Relaxed structures: Fm-3m SrF2(110) on F-43m GaN(110)

2 cells of SrF2(110) on 3 of GaN(110), with [001] along [1-1-2]; the film is strained by −4.6% and −4.6% in the plane and +4.1% along its normal. The learned potential PET-MAD placed the film on the substrate, for up to three pairs of terminations. DFT then relaxed up to 6 Å on each side of the interface, with the rest of the substrate held and the rest of the film rigid, and the same atoms of each slab alone.

The interface (36 F, 36 Ga, 36 N and 18 Sr atoms), relaxed in r2SCAN+rVV10:
126
Lattice="3.1795 4.4965 0 -6.359 4.4965 0 0 0 50.4" pbc="T T F"
N -3.177 3.362 6.603
N 0.003 3.362 6.603
N -3.177 7.858 6.603
Ga -1.588 2.466 6.831
Ga 1.592 2.466 6.831
Ga -1.588 6.962 6.831
Ga 0.002 0.015 8.161
Ga -3.177 4.512 8.161
Ga 0.002 4.512 8.161
N -4.768 5.612 8.201
N -1.588 5.612 8.201
N 1.591 5.612 8.201
Ga -1.589 2.258 9.812
Ga 1.591 2.258 9.812
N -3.179 3.382 9.785
N 0.001 3.382 9.785
Ga -1.589 6.754 9.812
N -3.179 7.878 9.785
Ga 0 0 11.378
N -1.59 1.124 11.378
Ga -3.179 4.497 11.378
Ga 0 4.497 11.378
N -4.769 5.621 11.378
N -1.59 5.621 11.378
Ga -1.59 2.248 12.968
Ga 1.59 2.248 12.968
N -3.179 3.372 12.968
N 0 3.372 12.968
Ga -1.59 6.745 12.968
N -3.179 7.869 12.968
Ga 0 0 14.558
N -1.59 1.124 14.558
Ga -3.179 4.497 14.558
Ga 0 4.497 14.558
N -4.769 5.621 14.558
N -1.59 5.621 14.558
Ga -1.59 2.248 16.148
Ga 1.59 2.248 16.148
N -3.179 3.372 16.148
N 0 3.372 16.148
Ga -1.59 6.745 16.148
N -3.179 7.869 16.148
Ga 0 0 17.737
N -1.59 1.124 17.737
Ga -3.179 4.497 17.737
Ga 0 4.497 17.737
N -4.769 5.621 17.737
N -1.59 5.621 17.737
Ga -1.591 2.251 19.323
N -3.184 3.366 19.312
N 0.001 3.372 19.325
Ga -4.771 6.741 19.335
Ga -1.593 6.741 19.326
N -3.182 7.868 19.329
Ga 0 0.003 20.905
N -1.583 1.135 20.915
Ga -3.192 4.492 20.89
Ga -0.001 4.513 20.891
N -4.774 5.628 20.929
N -1.605 5.617 20.902
N -3.207 3.326 22.449
Ga -1.583 2.297 22.507
N 0.023 3.386 22.515
Ga -1.62 6.725 22.544
N -3.193 7.869 22.536
Ga -4.765 6.744 22.57
Ga -0.023 0.227 23.908
Ga -3.195 4.539 23.931
Ga 0.015 4.777 23.86
N -1.583 1.213 24.132
N -4.76 5.591 24.119
N -1.631 5.552 24.067
F -3.408 3.473 25.516
Sr -1.305 2.814 26.624
F 1.033 3.13 26.698
F -0.315 0.638 26.817
Sr -4.346 5.439 26.768
F -1.987 5.103 27.074
F -2.132 1.895 28.725
F -5.056 4.019 28.775
Sr 1.937 4.098 28.794
F -0.442 3.927 28.984
Sr -1.308 6.187 29.027
F -3.716 6.329 28.963
F -0.519 0.596 30.951
Sr -1.258 2.878 31.014
Sr -4.475 5.134 31.009
F -3.681 2.834 31.053
F 1.151 2.927 31.051
F -2.069 5.15 31.063
F -2.047 1.796 33.141
F -5.227 4.044 33.141
F -0.513 3.963 33.142
Sr 1.9 4.003 33.142
F -3.693 6.212 33.142
Sr -1.28 6.251 33.142
F -0.513 0.591 35.268
F -3.693 2.839 35.268
Sr -1.28 2.879 35.267
F 1.132 2.92 35.267
Sr -4.459 5.127 35.267
F -2.047 5.168 35.267
F -2.047 1.796 37.393
F -5.227 4.044 37.393
F -0.513 3.963 37.394
Sr 1.9 4.003 37.393
F -3.693 6.212 37.394
Sr -1.28 6.251 37.393
F -0.516 0.586 39.528
F -3.695 2.834 39.528
Sr -1.28 2.879 39.502
F 1.137 2.925 39.526
Sr -4.459 5.127 39.502
F -2.042 5.174 39.526
F -2.043 1.798 41.626
F -5.223 4.047 41.626
F -0.514 3.96 41.623
F -3.694 6.208 41.623
Sr 1.9 4.002 41.696
Sr -1.279 6.25 41.696
Sr -1.278 2.878 43.644
Sr -4.458 5.127 43.644
F -0.479 0.635 43.775
F -3.659 2.883 43.775
F 1.105 2.876 43.767
F -2.075 5.125 43.767

The strained slab of Fm-3m SrF2(110) alone (36 F and 18 Sr atoms), relaxed in r2SCAN+rVV10:
54
Lattice="3.1795 4.4965 0 -6.359 4.4965 0 0 0 30.24" pbc="T T F"
F -0.495 0.642 6.613
F -3.674 2.891 6.612
F 1.089 2.883 6.616
F -2.09 5.132 6.617
Sr -1.293 2.886 6.744
Sr -4.473 5.134 6.745
Sr 1.885 4.011 8.686
Sr -1.294 6.258 8.689
F -2.057 1.808 8.763
F -0.528 3.967 8.763
F -5.239 4.054 8.763
F -3.707 6.218 8.763
F -0.53 0.595 10.862
F -3.71 2.843 10.861
Sr -1.294 2.886 10.887
F 1.121 2.932 10.862
Sr -4.474 5.136 10.887
F -2.058 5.181 10.862
F -2.062 1.803 12.994
F -0.528 3.971 12.995
Sr 1.885 4.011 12.994
F -5.241 4.051 12.994
F -3.707 6.219 12.995
Sr -1.295 6.259 12.994
F -0.528 0.599 15.121
F -3.707 2.847 15.121
Sr -1.295 2.886 15.12
F 1.118 2.927 15.12
Sr -4.474 5.135 15.12
F -2.062 5.176 15.12
F -2.062 1.803 17.246
F -0.528 3.971 17.246
Sr 1.885 4.011 17.246
F -5.241 4.051 17.246
F -3.707 6.219 17.246
Sr -1.295 6.259 17.246
F -0.53 0.594 19.381
F -3.71 2.842 19.381
Sr -1.294 2.886 19.355
F 1.122 2.933 19.379
Sr -4.474 5.135 19.355
F -2.057 5.181 19.379
F -2.058 1.806 21.479
F -0.529 3.968 21.476
Sr 1.886 4.01 21.549
F -5.237 4.054 21.479
F -3.708 6.216 21.476
Sr -1.294 6.258 21.549
Sr -1.293 2.886 23.496
Sr -4.472 5.134 23.496
F -0.494 0.642 23.628
F -3.674 2.89 23.628
F 1.09 2.884 23.62
F -2.09 5.132 23.62
